Relaxed structures: F-43m BAs(110) on Fd-3m Si(111)

4 cells of BAs(110) on 5 of Si(111), with [1-10] along [1-21]; the film is strained by +0.4% and −1.6% in the plane and +0.1% along its normal. The learned potential PET-MAD placed the film on the substrate, for up to three pairs of terminations. DFT then relaxed up to 6 Å on each side of the interface, with the rest of the substrate held and the rest of the film rigid, and the same atoms of each slab alone.

The strained slab of F-43m BAs(110) alone (56 As and 56 B atoms), relaxed in r2SCAN+rVV10:
112
Lattice="0 6.6516 0 -9.6007 -3.3258 0 0 0 35.84" pbc="T T F"
As -8.564 -2.184 6.76
As -8.564 1.142 6.759
As -3.763 1.141 6.759
As -3.763 4.467 6.759
B -7.554 -0.521 7.303
B -2.754 -0.522 7.303
B -7.554 2.804 7.303
B -2.755 2.804 7.303
As -6.051 -0.521 8.617
B -4.867 1.142 8.607
B -0.066 1.142 8.607
As -6.051 2.805 8.617
As -1.251 2.805 8.617
B -4.867 4.468 8.607
B -0.066 4.467 8.607
As -1.251 6.13 8.616
As -8.475 -2.184 10.299
B -7.272 -0.521 10.32
B -2.472 -0.521 10.32
As -8.475 1.142 10.299
As -3.675 1.142 10.299
B -7.272 2.805 10.32
B -2.472 2.805 10.32
As -3.675 4.468 10.299
As -6.07 -0.521 11.997
B -4.863 1.142 11.997
B -0.062 1.142 11.997
As -6.07 2.805 11.997
As -1.27 2.805 11.997
B -4.863 4.467 11.997
B -0.062 4.467 11.997
As -1.27 6.131 11.997
As -8.471 -2.184 13.689
B -7.263 -0.521 13.69
B -2.462 -0.521 13.69
As -8.471 1.142 13.689
As -3.67 1.142 13.689
B -7.263 2.805 13.69
B -2.462 2.804 13.69
As -3.67 4.468 13.689
As -6.07 -0.521 15.382
B -4.863 1.142 15.382
B -0.062 1.142 15.382
As -6.07 2.805 15.382
As -1.27 2.805 15.382
B -4.863 4.467 15.382
B -0.062 4.467 15.382
As -1.27 6.131 15.382
As -8.471 -2.184 17.074
B -7.263 -0.521 17.075
B -2.462 -0.521 17.075
As -8.471 1.142 17.074
As -3.67 1.142 17.074
B -7.263 2.805 17.075
B -2.462 2.804 17.075
As -3.67 4.468 17.074
As -6.07 -0.521 18.767
B -4.863 1.142 18.767
B -0.062 1.142 18.767
As -6.07 2.805 18.767
As -1.27 2.805 18.767
B -4.863 4.467 18.767
B -0.062 4.467 18.767
As -1.27 6.131 18.767
As -8.471 -2.184 20.459
B -7.263 -0.521 20.46
B -2.462 -0.521 20.46
As -8.471 1.142 20.459
As -3.67 1.142 20.459
B -7.263 2.805 20.46
B -2.462 2.804 20.46
As -3.67 4.468 20.459
As -6.07 -0.521 22.151
B -4.863 1.142 22.152
B -0.062 1.142 22.152
As -6.07 2.805 22.151
As -1.27 2.805 22.151
B -4.863 4.467 22.152
B -0.062 4.467 22.152
As -1.27 6.131 22.151
As -8.471 -2.184 23.844
B -7.263 -0.521 23.844
B -2.462 -0.521 23.844
As -8.471 1.142 23.844
As -3.67 1.142 23.844
B -7.263 2.805 23.844
B -2.462 2.804 23.844
As -3.67 4.468 23.844
As -6.075 -0.519 25.534
B -4.868 1.142 25.518
B -0.068 1.142 25.518
As -6.075 2.807 25.534
As -1.275 2.807 25.534
B -4.868 4.468 25.518
B -0.068 4.468 25.518
As -1.275 6.132 25.534
As -8.45 -2.184 27.222
B -7.267 -0.523 27.236
B -2.467 -0.523 27.236
As -8.45 1.141 27.222
As -3.65 1.141 27.222
B -7.267 2.803 27.236
B -2.467 2.803 27.236
As -3.65 4.467 27.222
B -5.142 1.141 28.535
B -0.342 1.141 28.535
B -5.142 4.467 28.535
B -0.342 4.467 28.535
As -6.153 -0.523 29.071
As -6.153 2.803 29.071
As -1.352 2.803 29.071
As -1.352 6.129 29.071
